Relaxed surfaces of ThIrSi (I41md)

Miller indices refer to the conventional cell with roughly a = 4.2 Å, c = 14.3 Å. A slab's termination, or an adsorbate's site, needn't be the most stable one. Unless it was free, the lattice is the bulk crystal's, which may come from another functional.

A (112) slab (6 Ir, 6 Si and 6 Th atoms), relaxed in RPBE with the first 10 atoms held:
18
Lattice="5.9578 0 0 0 7.8224 0 0 0 22.0576" pbc="T T F"
Ir 4.293 1.436 6.969
Ir 0.176 5.347 6.969
Th 1.476 2.729 7.207
Th 2.992 6.64 7.207
Si 4.38 3.797 7.365
Si 0.089 7.708 7.365
Ir 1.489 0.455 9.314
Ir 2.979 4.366 9.314
Th 4.468 1.682 9.82
Th 0 5.593 9.82
Si 1.47 2.726 10.334
Si 2.999 6.637 10.334
Ir 5.928 3.145 12.213
Ir 4.498 7.056 12.213
Th 1.41 0.515 12.441
Th 3.059 4.426 12.441
Si 4.298 1.514 12.961
Si 0.17 5.425 12.961

A (112) slab (6 Ir, 6 Si and 6 Th atoms), relaxed in RPBE with the first 10 atoms held:
18
Lattice="5.9578 0 0 0 7.8224 0 0 0 22.0576" pbc="T T F"
Si 4.325 1.522 6.626
Si 0.144 5.433 6.626
Th 1.432 0.521 7.154
Th 3.036 4.432 7.154
Ir 5.956 3.15 7.397
Ir 4.47 7.061 7.397
Si 1.489 2.71 9.314
Si 2.979 6.621 9.314
Th 4.468 1.682 9.738
Th 0 5.593 9.738
Ir 1.506 0.495 10.339
Ir 2.963 4.406 10.339
Si 4.385 3.76 12.226
Si 0.084 7.671 12.226
Th 1.473 2.7 12.383
Th 2.995 6.611 12.383
Ir 4.285 1.396 12.585
Ir 0.183 5.307 12.585

A (112) slab with N added as an adsorbate (6 Ir, 1 N, 6 Si and 6 Th atoms), relaxed in RPBE with the first 10 atoms held:
19
Lattice="5.9578 0 0 0 7.8224 0 0 0 22.0576" pbc="T T F"
Ir 4.293 1.436 6.969
Ir 0.176 5.347 6.969
Th 1.476 2.729 7.207
Th 2.992 6.64 7.207
Si 4.38 3.797 7.365
Si 0.089 7.708 7.365
Ir 1.489 0.455 9.314
Ir 2.979 4.366 9.314
Th 4.468 1.682 9.82
Th 0 5.593 9.82
Si 1.452 2.737 10.289
Si 2.979 6.622 10.361
Ir 5.871 3.244 12.117
Ir 4.445 7.143 12.206
Th 1.523 0.625 12.557
Th 2.984 4.329 12.599
Si 4.449 1.54 13.035
Si 0.058 5.495 12.961
N 2.879 2.214 13.464
